Relaxed structures from a DFT study of Cl on O's site in a stack of monoclinic HfO2(010) between W(110) electrodes

They can include metastable forms and reference structures, such as a clean host or a free molecule. Learned potentials proposed many of the starting structures, and made any amorphous part.

A periodic cell (ClHf56O111W75), relaxed in r2SCAN:
243
Lattice="10.59 0 0 -1.6816 10.0883 0 0.0803 -0.7164 30.0287" pbc="T T T"
W 5.767 4.913 0.001
W 0.784 6.195 0.043
W 6.148 7.588 0.023
W 5.57 2.28 0.09
W 8.533 5.556 0.136
W 3.342 6.898 0.098
W 3.229 4.268 0.159
W 4.122 0.496 2.166
W 6.854 1.175 2.154
W 9.563 1.847 2.154
W 1.677 2.508 2.186
W 4.389 3.19 2.239
W 7.105 3.871 2.24
W 9.829 4.522 2.204
W 1.923 5.199 2.25
W 7.367 6.559 2.22
W -0.514 7.229 2.224
W 2.196 7.911 2.234
W 4.908 8.589 2.182
W 7.641 9.245 2.178
W -0.251 9.918 2.168
W 4.681 5.887 2.269
W 8.089 0.172 4.401
W 0.206 0.846 4.423
W 2.911 1.517 4.435
W 5.63 2.18 4.434
W 8.346 2.856 4.42
W 6.153 7.58 4.432
W 8.858 8.244 4.434
W 0.962 8.925 4.441
W 3.687 9.596 4.424
W 0.459 3.528 4.451
W 3.167 4.205 4.481
W 5.891 4.878 4.455
W 8.608 5.555 4.453
W 0.713 6.234 4.466
W 3.429 6.906 4.46
W 6.859 1.189 6.638
W 9.575 1.837 6.631
W 4.945 8.597 6.628
W 4.129 0.525 6.666
W 1.681 2.542 6.719
W 4.393 3.201 6.704
W 7.124 3.88 6.675
W -0.737 4.553 6.699
W 1.934 5.212 6.697
W 4.675 5.901 6.662
W 7.405 6.55 6.68
W -0.516 7.226 6.713
W 2.199 7.921 6.677
W 7.626 9.239 6.663
W -0.251 9.926 6.677
W 3.381 6.922 8.739
W 0.095 0.81 8.825
W 8.437 2.863 8.76
W 6.12 7.549 8.849
W 3.701 9.612 8.795
W 8.039 0.141 8.898
W 2.904 1.531 8.943
W 5.674 2.157 8.894
W 3.233 4.266 8.872
W 5.941 4.879 8.874
W 0.876 8.972 8.886
W 0.565 3.628 9.006
W 8.579 5.54 9.035
W 0.659 6.294 8.984
W 8.826 8.227 8.982
O 2.264 3.108 10.34
O 4.542 4.75 10.566
O 2.715 0.107 10.673
Cl 10 2.322 10.731
O 5.519 7.494 10.826
O 3.658 9.493 10.806
O 7.945 0.091 10.884
O 5.874 2.354 11.02
Hf 7.26 8.502 11.438
Hf 7.723 3.484 11.531
Hf 2.016 8.585 11.513
Hf 3.94 2.918 11.595
Hf 1.061 0.576 11.945
Hf 0.096 5.726 11.928
Hf 5.403 5.912 12.041
Hf 6.337 0.558 12.121
O 1.79 6.825 12.524
O 2.623 1.753 12.672
O 7.123 6.853 12.698
O 7.865 1.862 12.793
O 9.171 4.416 12.782
O 8.503 9.456 12.88
O 3.959 4.402 13.046
O 6.555 4.407 13.025
O 1.187 4.482 13.11
O 0.541 9.335 13.072
O 3.156 9.479 13.188
O 5.113 1.92 13.296
O -0.82 6.854 13.334
O 5.836 9.378 13.262
O 0.089 1.735 13.435
O 4.383 6.885 13.439
Hf 8.938 0.713 14.123
Hf 2.671 5.755 14.067
Hf 8.08 5.752 14.079
Hf 3.559 0.711 14.186
Hf 0.089 3.459 14.533
Hf 5.323 3.542 14.621
Hf -0.778 8.512 14.557
Hf 4.491 8.549 14.653
O 8.943 2.441 15.222
O 2.724 7.482 15.234
O 8.093 7.481 15.208
O 3.638 2.448 15.286
O 2.306 -0.173 15.604
O 10.28 -0.171 15.638
O 1.504 4.875 15.613
O 6.788 4.884 15.558
O 9.448 4.886 15.598
O 4.96 -0.14 15.736
O 7.639 -0.136 15.673
O 4.132 4.907 15.686
O 0.988 2.445 16.035
O 6.283 2.424 16.002
O 0.124 7.473 16.032
O 5.434 7.48 16.069
Hf 2.704 3.517 16.748
Hf 8.008 3.495 16.69
Hf 1.859 8.537 16.749
Hf 7.175 8.545 16.716
Hf 0.124 5.737 17.136
Hf 0.958 0.717 17.158
Hf 6.273 0.715 17.181
Hf 5.416 5.764 17.179
O 2.69 1.76 17.819
O 7.999 1.78 17.812
O 1.854 6.804 17.829
O 7.168 6.801 17.807
O 9.287 4.375 18.149
O 3.985 4.386 18.212
O 6.635 4.359 18.235
O 3.153 9.41 18.222
O 8.451 9.419 18.171
O 1.339 4.368 18.273
O 0.498 9.41 18.256
O 5.807 9.408 18.275
O 0.057 1.772 18.637
O 5.35 1.783 18.641
O -0.767 6.797 18.631
O 4.513 6.816 18.654
Hf 3.619 0.736 19.317
Hf 8.907 0.722 19.31
Hf 8.074 5.747 19.296
Hf 2.771 5.778 19.334
Hf -0.76 8.523 19.742
Hf 0.06 3.503 19.755
Hf 5.35 3.519 19.752
Hf 4.53 8.56 19.77
O 3.609 2.479 20.391
O 8.901 2.468 20.38
O 2.8 7.5 20.445
O 8.099 7.477 20.387
O 6.78 4.899 20.743
O 2.349 -0.158 20.765
O 10.282 -0.159 20.841
O 7.63 -0.147 20.765
O 1.49 4.915 20.786
O 4.985 -0.135 20.881
O 4.136 4.894 20.906
O 9.431 4.894 20.875
O 6.255 2.45 21.218
O 0.98 2.459 21.213
O 0.163 7.5 21.234
O 5.467 7.472 21.208
Hf 2.696 3.528 21.921
Hf 7.971 3.517 21.889
Hf 7.181 8.534 21.873
Hf 1.885 8.58 21.925
Hf 0.996 0.702 22.307
Hf 6.239 0.76 22.369
Hf 0.137 5.772 22.36
Hf 5.403 5.785 22.381
O 2.727 1.782 22.945
O 8.005 1.759 22.955
O 7.164 6.833 23.051
O 1.86 6.873 23.084
O 5.808 9.349 23.316
O 6.593 4.347 23.352
O 1.329 4.375 23.44
O 9.263 4.354 23.401
O 8.504 9.336 23.37
O 0.531 9.441 23.434
O 3.169 9.453 23.403
O 3.935 4.438 23.456
O 0.097 1.733 23.769
O -0.721 6.819 23.844
O 5.344 1.861 23.871
O 4.481 6.852 23.852
Hf 8.904 0.62 24.366
Hf 3.581 0.805 24.528
Hf 8.095 5.736 24.461
Hf 2.743 5.8 24.54
Hf -0.011 3.419 24.938
Hf 4.557 8.655 24.912
Hf 5.278 3.588 24.997
Hf -0.653 8.593 25.008
O 7.369 0.138 25.616
O 9.078 2.166 25.623
O 3.474 2.547 25.644
O 6.682 4.998 25.728
O 2.378 -0.117 25.925
O 4.944 -0.03 25.941
O 1.313 4.952 25.915
O 8.588 7.183 25.892
O 3.089 7.408 25.954
O 10.13 -0.395 26.085
O 9.26 4.629 26.137
O 3.959 4.945 26.226
O 5.842 7.607 26.295
O 0.535 7.575 26.409
O 0.852 2.411 26.512
O 6.14 2.675 26.598
Hf 2.447 3.61 27.087
Hf 1.977 8.895 27.159
Hf -0.202 5.954 27.32
Hf 6.425 0.758 27.38
Hf 9.936 1.247 27.386
Hf 7.503 4.094 27.365
Hf 7.503 8.094 27.361
Hf 4.518 6.585 27.492
O 8.25 -0.261 27.903
O 8.219 2.194 27.916
O 4.015 8.742 27.881
O 8.528 6.022 28.229
O 0.642 4.348 28.337
O 6.018 5.306 28.255
O 4.533 0.871 28.439
O 2.36 2.426 28.767
W 8.18 -0.568 29.939
W 3.019 0.728 29.878
W 8.392 2.228 29.942
W 0.538 2.735 29.95
W 3.745 8.736 29.884
W 0.339 0.023 29.973
W 8.969 7.47 29.962
W 1.04 8.173 29.975

A periodic cell (ClHf56O111W75), relaxed in r2SCAN:
243
Lattice="10.59 0 0 -1.6816 10.0883 0 0.0803 -0.7164 30.0287" pbc="T T T"
W 0.749 6.18 0.041
W 6.116 7.572 0.02
W 5.533 2.263 0.082
W 8.503 5.536 0.136
W 3.306 6.885 0.09
W 3.195 4.253 0.153
W 6.814 1.159 2.147
W 9.524 1.832 2.144
W 4.082 0.48 2.166
W 1.638 2.492 2.181
W 4.346 3.173 2.23
W 7.061 3.854 2.233
W 9.785 4.507 2.2
W 1.883 5.185 2.244
W 7.325 6.544 2.213
W -0.554 7.216 2.22
W 2.156 7.893 2.228
W 4.868 8.573 2.178
W 7.6 9.229 2.172
W -0.289 9.902 2.155
W 4.638 5.871 2.262
W 8.041 0.155 4.387
W 0.16 0.827 4.415
W 2.869 1.496 4.421
W 5.575 2.166 4.437
W 8.296 2.841 4.413
W 0.414 3.509 4.44
W 5.839 4.865 4.442
W 8.55 5.541 4.44
W 6.102 7.56 4.434
W 8.811 8.228 4.42
W 0.916 8.91 4.441
W 3.638 9.578 4.419
W 3.123 4.188 4.474
W 0.67 6.216 4.458
W 3.382 6.891 4.454
W 6.797 1.161 6.615
W 9.521 1.808 6.608
W 4.901 8.582 6.622
W 4.077 0.514 6.68
W 1.642 2.529 6.707
W 4.342 3.192 6.698
W 7.075 3.86 6.664
W 9.811 4.551 6.673
W 1.884 5.203 6.688
W 4.617 5.867 6.679
W 7.353 6.532 6.678
W -0.573 7.22 6.7
W 2.149 7.912 6.669
W 7.576 9.224 6.659
W -0.299 9.915 6.671
W 8.312 2.871 8.697
W 3.389 6.95 8.714
W 0.093 0.828 8.826
W 0.399 3.547 8.847
W 3.679 9.592 8.794
W 8.017 0.158 8.887
W 5.626 2.168 8.876
W 5.816 4.882 8.896
W 0.669 6.285 8.934
W 6.087 7.549 8.867
W 0.839 8.916 8.895
W 2.895 1.553 8.959
W 3.063 4.186 9.016
W 8.458 5.542 9.028
W 8.801 8.219 8.956
O 1.342 4.764 10.309
O 2.724 0.048 10.632
O 4.429 4.815 10.592
Cl 10.095 2.322 10.822
O 3.656 9.571 10.811
O 7.969 0.116 10.874
O 5.55 7.549 10.866
O 5.933 2.374 11.029
Hf 7.304 8.533 11.431
Hf 7.81 3.49 11.536
Hf 4.058 2.938 11.605
Hf 2.062 8.617 11.575
Hf 1.114 0.622 11.894
Hf 0.184 5.658 11.9
Hf 5.466 5.929 12.033
Hf 6.397 0.568 12.139
O 1.895 6.788 12.444
O 2.706 1.776 12.592
O 7.204 6.86 12.671
O 7.92 1.868 12.811
O 9.25 4.413 12.788
O 8.567 9.476 12.856
O 6.625 4.419 13.021
O 4.035 4.41 13.069
O 0.611 9.362 13.068
O 1.259 4.484 13.178
O 3.211 9.483 13.2
O 5.185 1.918 13.323
O 5.897 9.381 13.265
O -0.709 6.836 13.359
O 0.181 1.729 13.496
O 4.463 6.887 13.457
Hf 9.005 0.723 14.133
Hf 2.733 5.757 14.078
Hf 8.153 5.769 14.072
Hf 3.604 0.738 14.186
Hf -0.722 8.519 14.538
Hf 0.142 3.463 14.565
Hf 5.382 3.566 14.623
Hf 4.546 8.559 14.659
O 8.984 2.449 15.233
O 2.759 7.5 15.217
O 8.134 7.5 15.186
O 3.663 2.475 15.267
O 2.351 -0.155 15.599
O 10.328 -0.169 15.647
O 1.558 4.896 15.645
O 6.84 4.9 15.555
O 9.493 4.898 15.612
O 4.998 -0.122 15.732
O 7.683 -0.125 15.675
O 4.181 4.923 15.695
O 6.315 2.442 16.019
O 0.158 7.496 16.045
O 1.024 2.465 16.076
O 5.472 7.495 16.084
Hf 8.049 3.508 16.695
Hf 1.898 8.549 16.746
Hf 7.223 8.553 16.715
Hf 2.749 3.528 16.76
Hf 0.168 5.752 17.141
Hf 0.999 0.721 17.166
Hf 6.313 0.726 17.184
Hf 5.459 5.776 17.187
O 2.739 1.762 17.818
O 8.039 1.788 17.816
O 1.899 6.818 17.828
O 7.218 6.806 17.801
O 4.024 4.396 18.219
O 6.673 4.368 18.241
O 9.327 4.382 18.157
O 3.192 9.418 18.221
O 8.488 9.425 18.177
O 1.38 4.38 18.288
O 0.538 9.416 18.26
O 5.846 9.415 18.277
O 0.096 1.774 18.65
O 5.389 1.788 18.65
O -0.726 6.803 18.644
O 4.552 6.822 18.663
Hf 3.654 0.741 19.322
Hf 8.939 0.728 19.315
Hf 2.802 5.787 19.34
Hf 8.109 5.753 19.302
Hf -0.732 8.532 19.744
Hf 0.088 3.511 19.757
Hf 5.379 3.527 19.754
Hf 4.56 8.57 19.769
O 3.634 2.486 20.393
O 8.926 2.476 20.383
O 2.825 7.509 20.446
O 8.124 7.485 20.389
O 6.805 4.906 20.746
O 2.373 -0.15 20.767
O 10.305 -0.154 20.847
O 7.655 -0.14 20.767
O 1.514 4.925 20.794
O 5.01 -0.129 20.882
O 4.16 4.901 20.908
O 9.455 4.9 20.878
O 1.001 2.467 21.22
O 6.275 2.457 21.224
O 0.182 7.507 21.242
O 5.489 7.478 21.211
Hf 2.716 3.533 21.92
Hf 7.992 3.521 21.89
Hf 7.202 8.537 21.875
Hf 1.904 8.584 21.926
Hf 1.013 0.708 22.31
Hf 6.255 0.767 22.373
Hf 0.154 5.779 22.364
Hf 5.421 5.792 22.384
O 2.743 1.787 22.945
O 8.02 1.763 22.957
O 7.179 6.838 23.055
O 1.874 6.879 23.087
O 5.821 9.351 23.316
O 1.342 4.379 23.445
O 6.608 4.351 23.354
O 9.276 4.358 23.402
O 8.518 9.338 23.376
O 0.543 9.445 23.437
O 3.182 9.459 23.402
O 3.948 4.442 23.457
O 0.107 1.735 23.771
O 5.353 1.865 23.873
O -0.711 6.821 23.851
O 4.49 6.854 23.852
Hf 8.911 0.619 24.367
Hf 3.588 0.809 24.529
Hf 8.103 5.735 24.466
Hf 2.749 5.801 24.543
Hf -0.007 3.422 24.936
Hf 4.562 8.656 24.91
Hf 5.281 3.593 24.995
Hf -0.649 8.597 25.009
O 7.37 0.142 25.615
O 9.079 2.168 25.62
O 3.473 2.551 25.644
O 6.681 5.003 25.729
O 2.377 -0.109 25.924
O 4.946 -0.031 25.938
O 1.311 4.956 25.919
O 8.595 7.182 25.902
O 3.088 7.413 25.949
O 10.128 -0.395 26.088
O 9.257 4.627 26.131
O 3.956 4.947 26.225
O 5.838 7.607 26.295
O 0.535 7.581 26.413
O 0.849 2.41 26.51
O 6.131 2.677 26.599
Hf 2.442 3.61 27.088
Hf 1.973 8.903 27.158
Hf -0.213 5.957 27.313
Hf 6.414 0.76 27.377
Hf 9.928 1.251 27.381
Hf 7.496 4.095 27.366
Hf 7.495 8.097 27.361
Hf 4.509 6.586 27.491
O 8.235 -0.264 27.905
O 8.206 2.189 27.91
O 4.006 8.741 27.883
O 8.516 5.998 28.23
O 0.613 4.34 28.332
O 6 5.299 28.255
O 4.501 0.863 28.418
O 2.324 2.412 28.76
W 8.145 -0.581 29.938
W 2.987 0.718 29.866
W 8.358 2.214 29.937
W 0.509 2.725 29.945
W 3.706 8.72 29.879
W 0.307 0.006 29.97
W 5.814 4.179 30.023
W 8.932 7.454 29.956
W 1.006 8.164 29.969

A periodic cell (ClHf56O111W75), relaxed in r2SCAN:
243
Lattice="10.59 0 0 -1.6816 10.0883 0 0.0803 -0.7164 30.0287" pbc="T T T"
W 0.804 6.146 0.041
W 6.169 7.54 0.01
W 5.582 2.225 0.087
W 3.246 4.215 0.149
W 8.549 5.496 0.137
W 3.359 6.843 0.088
W 6.876 1.118 2.148
W 9.584 1.788 2.144
W 4.144 0.436 2.156
W 1.701 2.45 2.176
W 4.409 3.13 2.235
W 7.124 3.811 2.235
W -0.739 4.461 2.2
W 1.945 5.138 2.243
W 7.389 6.5 2.217
W -0.489 7.167 2.21
W 2.22 7.849 2.227
W 4.931 8.532 2.174
W 7.662 9.182 2.168
W -0.227 9.858 2.152
W 4.702 5.829 2.253
W 8.113 0.109 4.389
W 0.233 0.78 4.402
W 2.94 1.448 4.426
W 5.654 2.117 4.431
W 8.372 2.796 4.413
W 0.482 3.462 4.443
W 8.634 5.489 4.444
W 3.461 6.84 4.45
W 6.174 7.509 4.423
W 8.889 8.178 4.417
W 0.994 8.853 4.425
W 3.715 9.529 4.414
W 3.2 4.142 4.47
W 5.918 4.814 4.452
W 0.741 6.163 4.459
W 6.898 1.127 6.63
W 9.602 1.769 6.625
W 4.974 8.531 6.624
W 7.648 9.157 6.62
W 4.175 0.46 6.664
W 1.728 2.468 6.694
W 4.434 3.137 6.699
W 7.158 3.818 6.669
W -0.699 4.48 6.701
W 1.968 5.143 6.681
W 4.7 5.827 6.666
W 7.435 6.479 6.672
W -0.486 7.149 6.705
W 2.237 7.85 6.665
W -0.214 9.848 6.663
W 0.179 0.654 8.712
W 3.425 6.854 8.722
W 8.448 2.769 8.769
W 6.166 7.507 8.842
W 3.752 9.561 8.795
W 8.125 0.102 8.896
W 5.711 2.114 8.881
W 0.564 3.539 8.948
W 3.222 4.153 8.911
W 5.953 4.843 8.883
W 0.936 8.838 8.863
W 3.022 1.491 8.964
W 0.716 6.189 8.951
W 8.87 8.132 8.976
W 8.594 5.482 9.059
O 1.262 1.747 10.053
O 2.729 -0.052 10.615
O 4.505 4.802 10.558
O 5.579 7.496 10.797
O 3.711 9.431 10.815
O 7.981 0.079 10.886
Cl 9.765 2.703 10.901
O 5.904 2.382 11.018
Hf 7.311 8.513 11.442
Hf 4.03 2.983 11.595
Hf 7.658 3.609 11.566
Hf 2.055 8.597 11.588
Hf 1.053 0.691 11.901
Hf -0.007 5.721 11.947
Hf 6.364 0.584 12.097
Hf 5.363 5.978 12.059
O 1.707 6.832 12.509
O 2.655 1.824 12.554
O 7.83 1.912 12.812
O 7.067 6.914 12.752
O 9.105 4.495 12.942
O 8.493 9.525 12.874
O 1.135 4.513 13.12
O 3.923 4.467 13.051
O 6.488 4.483 13.069
O 0.533 9.436 13.07
O 3.144 9.549 13.182
O 5.115 1.967 13.303
O -0.862 6.932 13.327
O 5.821 9.422 13.275
O 0.097 1.798 13.434
O 4.295 6.98 13.385
Hf 8.919 0.769 14.115
Hf 2.622 5.793 14.058
Hf 8.033 5.829 14.143
Hf 3.534 0.78 14.162
Hf -0.793 8.59 14.548
Hf 0.038 3.522 14.552
Hf 5.292 3.589 14.639
Hf 4.469 8.605 14.66
O 8.914 2.485 15.239
O 2.699 7.531 15.226
O 8.091 7.557 15.24
O 3.582 2.51 15.256
O 2.291 -0.111 15.599
O 10.262 -0.105 15.642
O 1.468 4.929 15.613
O 6.756 4.93 15.593
O 4.933 -0.084 15.724
O 7.616 -0.086 15.681
O 9.409 4.945 15.651
O 4.099 4.96 15.691
O 6.245 2.476 16.024
O 0.107 7.529 16.026
O 0.951 2.504 16.056
O 5.419 7.517 16.053
Hf 7.986 3.537 16.713
Hf 1.835 8.586 16.74
Hf 7.154 8.602 16.728
Hf 2.672 3.567 16.75
Hf 0.101 5.794 17.145
Hf 0.939 0.767 17.158
Hf 6.251 0.756 17.184
Hf 5.394 5.808 17.185
O 2.681 1.806 17.813
O 7.977 1.82 17.826
O 7.14 6.85 17.819
O 1.835 6.856 17.833
O 3.965 4.426 18.215
O 6.613 4.404 18.249
O 9.267 4.412 18.175
O 3.137 9.451 18.217
O 8.434 9.463 18.177
O 1.319 4.418 18.276
O 5.787 9.45 18.282
O 0.48 9.458 18.257
O 0.042 1.812 18.646
O 5.333 1.821 18.65
O -0.791 6.845 18.634
O 4.489 6.86 18.655
Hf 3.603 0.773 19.313
Hf 8.893 0.76 19.319
Hf 2.752 5.818 19.334
Hf 8.053 5.788 19.302
Hf -0.772 8.566 19.746
Hf 0.045 3.542 19.762
Hf 5.333 3.554 19.758
Hf 4.516 8.596 19.775
O 3.593 2.512 20.394
O 8.891 2.502 20.391
O 8.091 7.514 20.397
O 2.789 7.533 20.451
O 2.339 -0.125 20.768
O 7.619 -0.115 20.771
O 10.271 -0.123 20.846
O 1.477 4.948 20.79
O 6.767 4.933 20.754
O 4.972 -0.1 20.88
O 4.121 4.929 20.909
O 9.416 4.932 20.882
O 0.969 2.492 21.219
O 6.241 2.483 21.223
O 0.153 7.532 21.235
O 5.458 7.501 21.208
Hf 7.961 3.548 21.894
Hf 2.685 3.556 21.923
Hf 1.875 8.609 21.928
Hf 7.173 8.562 21.879
Hf 0.99 0.73 22.308
Hf 6.23 0.787 22.368
Hf 0.127 5.803 22.36
Hf 5.397 5.81 22.38
O 2.72 1.81 22.953
O 7.994 1.788 22.96
O 1.851 6.901 23.09
O 7.155 6.861 23.061
O 5.8 9.377 23.315
O 1.321 4.404 23.442
O 6.587 4.375 23.359
O 9.257 4.379 23.402
O 8.499 9.361 23.37
O 0.525 9.468 23.439
O 3.167 9.474 23.401
O 3.931 4.457 23.459
O 0.086 1.758 23.765
O -0.735 6.847 23.842
O 4.472 6.873 23.849
O 5.34 1.88 23.874
Hf 8.9 0.643 24.361
Hf 3.581 0.824 24.53
Hf 2.74 5.82 24.54
Hf 8.092 5.757 24.465
Hf -0.008 3.439 24.935
Hf 4.561 8.67 24.91
Hf 5.279 3.604 25.004
Hf -0.645 8.61 25.016
O 7.383 0.142 25.622
O 9.08 2.18 25.627
O 3.48 2.558 25.653
O 6.691 5.004 25.737
O 2.387 -0.103 25.931
O 4.954 -0.022 25.936
O 1.32 4.963 25.921
O 8.619 7.178 25.925
O 3.102 7.416 25.957
O 10.137 -0.389 26.082
O 9.271 4.638 26.122
O 3.963 4.953 26.225
O 5.859 7.607 26.281
O 0.555 7.585 26.396
O 0.86 2.417 26.5
O 6.149 2.674 26.593
Hf 2.451 3.616 27.095
Hf 1.993 8.903 27.156
Hf -0.19 5.962 27.308
Hf 6.433 0.759 27.38
Hf 9.953 1.251 27.374
Hf 7.525 4.084 27.359
Hf 7.511 8.099 27.366
Hf 4.542 6.585 27.48
O 8.257 -0.269 27.905
O 8.23 2.178 27.915
O 4.033 8.732 27.878
O 8.554 5.939 28.248
O 0.635 4.333 28.329
O 6.026 5.275 28.258
O 4.53 0.844 28.421
O 2.364 2.389 28.752
W 8.194 -0.614 29.937
W 3.032 0.682 29.865
W 8.407 2.179 29.941
W 0.556 2.681 29.947
W 8.984 7.416 29.949
W 3.76 8.682 29.881
W 0.354 -0.032 29.962
W 5.866 4.143 30.022
W 1.057 8.124 29.963

A periodic cell (ClHf56O111W75), relaxed in r2SCAN:
243
Lattice="10.59 0 0 -1.6816 10.0883 0 0.0803 -0.7164 30.0287" pbc="T T T"
W 0.79 6.173 0.033
W 6.157 7.566 0.005
W 5.573 2.255 0.078
W 3.236 4.245 0.139
W 8.538 5.524 0.129
W 3.346 6.871 0.081
W 4.129 0.468 2.145
W 6.862 1.148 2.138
W 9.568 1.818 2.134
W -0.246 9.886 2.144
W 1.684 2.479 2.165
W 4.394 3.162 2.224
W 7.109 3.842 2.224
W 9.835 4.489 2.191
W 1.926 5.168 2.23
W 4.686 5.862 2.245
W 7.374 6.531 2.206
W -0.506 7.198 2.2
W 2.202 7.88 2.216
W 4.914 8.562 2.164
W 7.646 9.215 2.16
W 8.094 0.144 4.38
W 0.213 0.815 4.396
W 2.917 1.483 4.407
W 5.636 2.151 4.416
W 8.354 2.829 4.406
W 0.461 3.5 4.43
W 5.899 4.855 4.439
W 8.609 5.523 4.431
W 0.717 6.198 4.444
W 3.438 6.875 4.441
W 6.152 7.548 4.415
W 8.865 8.209 4.407
W 0.974 8.89 4.408
W 3.694 9.564 4.401
W 3.179 4.18 4.456
W 4.153 0.5 6.632
W 6.872 1.162 6.621
W 9.582 1.805 6.621
W 2.206 7.886 6.648
W 4.95 8.564 6.611
W 7.619 9.196 6.617
W -0.251 9.881 6.643
W 1.709 2.506 6.679
W 4.427 3.19 6.662
W 7.136 3.85 6.65
W -0.717 4.51 6.701
W 1.952 5.186 6.664
W 4.681 5.867 6.657
W 7.41 6.51 6.66
W -0.508 7.191 6.675
W 0.166 0.672 8.735
W 2.97 1.605 8.836
W 8.426 2.809 8.763
W 3.388 6.929 8.77
W 0.91 8.884 8.843
W 3.67 9.597 8.772
W 8.094 0.143 8.889
W 5.681 2.177 8.859
W 3.177 4.22 8.903
W 5.916 4.876 8.864
W 0.704 6.208 8.947
W 6.114 7.554 8.855
W 8.808 8.169 8.92
W 0.539 3.594 8.95
W 8.556 5.522 9.002
O 1.39 1.562 10.114
O 4.512 4.803 10.535
O 5.488 7.551 10.828
O 3.625 9.792 10.756
O 7.928 0.126 10.868
Cl 9.824 2.655 10.867
O 0.806 9.407 10.852
O 5.916 2.4 11.011
Hf 2.345 8.324 11.326
Hf 7.249 8.553 11.451
Hf 4.027 2.96 11.579
Hf 7.699 3.561 11.585
Hf 1.115 0.555 11.942
Hf 0.081 5.755 11.988
Hf 5.374 5.954 12.04
Hf 6.352 0.604 12.176
O 2.725 1.737 12.493
O 1.732 6.853 12.601
O 7.094 6.887 12.694
O 7.857 1.914 12.83
O 9.129 4.51 12.88
O 8.474 9.49 12.867
O 3.947 4.441 13.032
O 1.169 4.498 13.14
O 6.51 4.462 13.054
O 3.174 9.465 13.164
O 5.132 1.945 13.316
O 5.856 9.397 13.264
O 0.452 9.536 13.331
O 0.112 1.775 13.443
O -0.843 6.924 13.355
O 4.332 6.94 13.398
Hf 8.963 0.743 14.124
Hf 2.657 5.77 14.097
Hf 8.05 5.819 14.121
Hf 3.559 0.702 14.176
Hf 0.067 3.481 14.564
Hf 5.303 3.565 14.635
Hf -0.775 8.559 14.62
Hf 4.484 8.581 14.657
O 3.584 2.485 15.245
O 8.934 2.467 15.24
O 8.067 7.527 15.242
O 2.74 7.494 15.271
O 1.488 4.9 15.636
O 6.77 4.91 15.582
O 9.425 4.923 15.637
O 2.346 -0.127 15.736
O 4.964 -0.11 15.721
O 7.633 -0.107 15.676
O 10.279 -0.124 15.661
O 4.117 4.933 15.691
O 6.258 2.458 16.023
O 0.965 2.475 16.076
O 0.13 7.495 16.063
O 5.427 7.499 16.069
Hf 8 3.524 16.705
Hf 7.157 8.581 16.737
Hf 2.692 3.53 16.757
Hf 1.867 8.558 16.774
Hf 0.969 0.736 17.183
Hf 6.27 0.742 17.184
Hf 0.117 5.757 17.16
Hf 5.409 5.789 17.187
O 2.692 1.794 17.847
O 7.995 1.802 17.821
O 7.149 6.831 17.829
O 1.838 6.825 17.866
O 3.981 4.407 18.218
O 6.629 4.383 18.248
O 9.28 4.39 18.174
O 3.159 9.437 18.226
O 8.451 9.438 18.187
O 1.334 4.386 18.291
O 0.506 9.432 18.312
O 5.802 9.434 18.285
O -0.783 6.819 18.646
O 0.056 1.79 18.668
O 5.348 1.803 18.653
O 4.501 6.841 18.66
Hf 8.906 0.745 19.319
Hf 3.618 0.753 19.332
Hf 2.766 5.794 19.344
Hf 8.065 5.769 19.304
Hf 0.056 3.521 19.767
Hf 5.345 3.537 19.757
Hf -0.763 8.543 19.758
Hf 4.529 8.577 19.778
O 3.609 2.496 20.408
O 8.896 2.486 20.394
O 8.097 7.491 20.407
O 2.804 7.516 20.462
O 2.351 -0.136 20.796
O 7.629 -0.13 20.774
O 1.487 4.933 20.802
O 6.775 4.917 20.756
O 4.985 -0.118 20.886
O 10.279 -0.142 20.854
O 4.134 4.911 20.914
O 9.425 4.913 20.887
O 0.977 2.478 21.229
O 6.252 2.468 21.225
O 0.165 7.515 21.244
O 5.469 7.486 21.212
Hf 2.694 3.542 21.927
Hf 7.968 3.535 21.893
Hf 7.18 8.548 21.878
Hf 1.886 8.594 21.932
Hf 0.997 0.715 22.312
Hf 6.238 0.776 22.369
Hf 0.134 5.787 22.363
Hf 5.404 5.798 22.382
O 2.723 1.8 22.962
O 8.001 1.776 22.961
O 1.852 6.89 23.099
O 7.157 6.851 23.067
O 5.806 9.363 23.317
O 1.326 4.39 23.45
O 6.593 4.362 23.36
O 9.261 4.366 23.405
O 8.505 9.346 23.377
O 0.532 9.455 23.448
O 3.17 9.466 23.406
O 3.935 4.449 23.463
O 0.091 1.744 23.771
O -0.732 6.834 23.846
O 4.475 6.864 23.849
O 5.343 1.872 23.875
Hf 8.903 0.631 24.36
Hf 3.581 0.816 24.531
Hf 8.095 5.747 24.464
Hf 2.742 5.811 24.54
Hf -0.009 3.429 24.931
Hf 4.56 8.665 24.905
Hf 5.279 3.598 24.998
Hf -0.646 8.604 25.011
O 7.376 0.14 25.616
O 9.079 2.171 25.624
O 3.479 2.555 25.653
O 6.685 5.005 25.734
O 2.38 -0.103 25.935
O 4.95 -0.025 25.937
O 1.315 4.962 25.922
O 8.623 7.17 25.929
O 3.101 7.413 25.956
O 10.133 -0.395 26.083
O 9.264 4.628 26.122
O 3.962 4.951 26.226
O 5.855 7.607 26.282
O 0.557 7.581 26.389
O 0.857 2.415 26.503
O 6.146 2.675 26.593
Hf 2.449 3.616 27.086
Hf 1.986 8.9 27.15
Hf -0.201 5.963 27.295
Hf 6.428 0.761 27.372
Hf 9.947 1.251 27.37
Hf 7.517 4.09 27.356
Hf 7.507 8.103 27.36
Hf 4.533 6.588 27.476
O 8.252 -0.26 27.898
O 8.231 2.19 27.911
O 4.026 8.74 27.874
O 8.547 5.946 28.244
O 0.618 4.34 28.331
O 6.024 5.293 28.254
O 4.529 0.86 28.423
O 2.354 2.409 28.752
W 8.18 -0.588 29.929
W 3.021 0.706 29.859
W 8.395 2.202 29.934
W 0.544 2.713 29.941
W 8.968 7.443 29.94
W 3.749 8.71 29.872
W 0.342 -0.001 29.957
W 5.854 4.17 30.016
W 1.042 8.152 29.955
